Relaxed structures: Pnma Nd2S3(100) on Pnma LaAsTe(001)

1 cell of Nd2S3(100) on 2 of LaAsTe(001), with [010] along [010]; the film is strained by +3.5% and +1.1% in the plane and −2.6% along its normal. The learned potential PET-MAD placed the film on the substrate, for up to three pairs of terminations. DFT then relaxed up to 6 Å on each side of the interface, with the rest of the substrate held and the rest of the film rigid, and the same atoms of each slab alone.

The interface (20 As, 20 La, 24 Nd, 36 S and 20 Te atoms), relaxed in r2SCAN+rVV10:
120
Lattice="4.1834 0 0 0 15.7963 0 0 0 61.44" pbc="T T F"
Te 1.048 3.256 6.868
Te 1.048 11.154 6.868
La 3.146 5.448 7.455
La 3.146 13.346 7.455
As 3.135 0.599 8.09
As 3.135 8.497 8.09
As 1.047 7.234 9.002
As 1.047 15.133 9.002
La 1.046 2.127 10.152
La 1.046 10.025 10.152
Te 3.138 4.531 10.398
Te 3.138 12.429 10.398
La 1.046 6.134 12.216
La 1.046 14.032 12.216
Te 3.138 0.729 12.269
Te 3.138 8.627 12.269
As 1.046 3.251 13.431
As 1.046 11.149 13.431
As 3.138 4.647 14.23
As 3.138 12.545 14.23
La 3.138 1.764 15.445
Te 1.046 7.169 15.392
La 3.138 9.662 15.445
Te 1.046 15.067 15.392
Te 1.046 3.22 17.449
La 3.138 5.713 17.395
Te 1.046 11.118 17.449
La 3.138 13.611 17.395
As 3.138 0.698 18.611
As 3.138 8.596 18.611
As 1.046 7.2 19.41
As 1.046 15.098 19.41
La 1.046 2.185 20.625
Te 3.138 4.678 20.572
La 1.046 10.083 20.625
Te 3.138 12.576 20.572
Te 3.138 0.729 22.629
La 1.046 6.134 22.576
Te 3.138 8.627 22.629
La 1.046 14.032 22.576
As 1.046 3.251 23.791
As 1.046 11.149 23.791
As 3.138 4.647 24.59
As 3.138 12.545 24.59
La 3.138 1.764 25.805
Te 1.046 7.169 25.752
La 3.138 9.662 25.805
Te 1.046 15.067 25.752
La 3.136 5.67 27.747
Te 1.045 11.24 27.696
Te 1.045 3.204 27.808
La 3.137 13.709 27.848
As 3.133 8.466 28.872
As 3.136 0.813 29.048
As 1.039 7.061 29.77
As 1.044 15.278 29.953
La 1.037 9.957 30.664
Te 3.13 12.421 30.871
La 1.042 2.457 30.967
Te 3.139 4.945 31.007
S 3.12 9.095 32.752
S 3.118 2.284 33.4
S 1.026 13.966 33.683
Nd 3.118 11.9 33.849
Nd 1.026 7.797 34.248
Nd 3.117 15.553 34.656
S 3.116 5.85 34.948
Nd 1.023 3.583 35.062
S 1.026 10.494 35.233
S 1.024 0.889 36.22
S 3.116 13.156 36.493
S 1.024 7.957 37.125
S 3.116 3.544 37.22
Nd 3.115 10.184 37.346
Nd 1.024 14.165 38.046
Nd 3.117 6.264 38.177
Nd 1.025 2.286 38.808
S 1.023 11.398 38.846
S 3.115 0.136 38.93
S 1.027 5.229 39.794
S 3.112 8.747 39.994
S 3.117 2.578 40.942
S 1.024 13.841 40.856
Nd 3.118 11.692 40.98
Nd 1.024 7.717 41.613
Nd 3.114 15.612 41.817
Nd 1.025 3.794 42.45
S 1.025 10.478 42.489
S 3.115 5.945 42.574
S 1.02 0.852 43.434
S 3.117 13.13 43.636
S 1.023 8.035 44.499
S 3.115 3.503 44.584
Nd 3.115 10.184 44.62
Nd 1.024 14.159 45.253
Nd 3.117 6.264 45.461
Nd 1.025 2.286 46.092
S 1.023 11.398 46.13
S 3.115 0.136 46.214
S 1.027 5.229 47.078
S 3.112 8.747 47.278
S 1.024 13.841 48.14
S 3.117 2.578 48.225
Nd 3.118 11.692 48.264
Nd 1.024 7.717 48.897
Nd 3.115 15.604 49.148
Nd 1.025 3.807 49.772
S 1.027 10.452 49.87
S 3.115 6.022 49.982
S 1.023 0.791 50.81
S 3.116 13.252 51.019
S 3.115 3.437 51.869
Nd 3.116 10.452 52.17
S 1.018 8.1 52.312
Nd 1.021 14.219 52.718
Nd 3.118 6.101 52.952
Nd 1.021 2.213 53.446
S 1.026 11.621 53.632
S 3.112 0.203 53.953
S 1.026 4.85 54.394

The strained slab of Pnma Nd2S3(100) alone (24 Nd and 36 S atoms), relaxed in r2SCAN+rVV10:
60
Lattice="4.1834 0 0 0 15.7963 0 0 0 35.84" pbc="T T F"
S 3.106 9.168 7.279
S 1.014 13.798 7.709
S 3.107 2.367 7.974
Nd 3.105 11.805 8.214
Nd 1.014 7.938 8.678
Nd 3.106 15.578 8.892
S 3.106 5.892 9.303
Nd 1.015 3.539 9.406
S 1.014 10.589 9.717
S 1.015 0.739 10.545
S 3.106 13.202 10.771
S 1.015 7.99 11.56
S 3.107 3.535 11.661
Nd 3.106 10.183 11.75
Nd 1.014 14.186 12.381
Nd 3.108 6.273 12.564
Nd 1.015 2.295 13.195
S 1.014 11.407 13.233
S 3.106 0.144 13.317
S 1.018 5.237 14.181
S 3.103 8.756 14.381
S 1.015 13.849 15.243
S 3.108 2.586 15.329
Nd 3.108 11.7 15.367
Nd 1.014 7.726 16
Nd 3.105 15.621 16.204
Nd 1.015 3.802 16.837
S 1.016 10.486 16.876
S 3.106 5.953 16.961
S 1.01 0.86 17.821
S 3.107 13.138 18.023
S 1.014 8.043 18.887
S 3.105 3.511 18.971
Nd 3.106 10.193 19.007
Nd 1.014 14.167 19.64
Nd 3.108 6.273 19.848
Nd 1.015 2.295 20.479
S 1.014 11.407 20.517
S 3.106 0.144 20.601
S 1.018 5.237 21.465
S 3.103 8.756 21.665
S 1.015 13.849 22.527
S 3.108 2.586 22.613
Nd 3.108 11.7 22.651
Nd 1.014 7.726 23.284
Nd 3.106 15.613 23.535
Nd 1.015 3.815 24.159
S 1.018 10.46 24.257
S 3.105 6.031 24.37
S 1.013 0.799 25.198
S 3.106 13.26 25.406
S 3.106 3.445 26.256
Nd 3.106 10.46 26.557
S 1.009 8.108 26.699
Nd 1.012 14.227 27.105
Nd 3.108 6.109 27.34
Nd 1.011 2.221 27.833
S 1.017 11.629 28.019
S 3.103 0.211 28.34
S 1.016 4.859 28.782
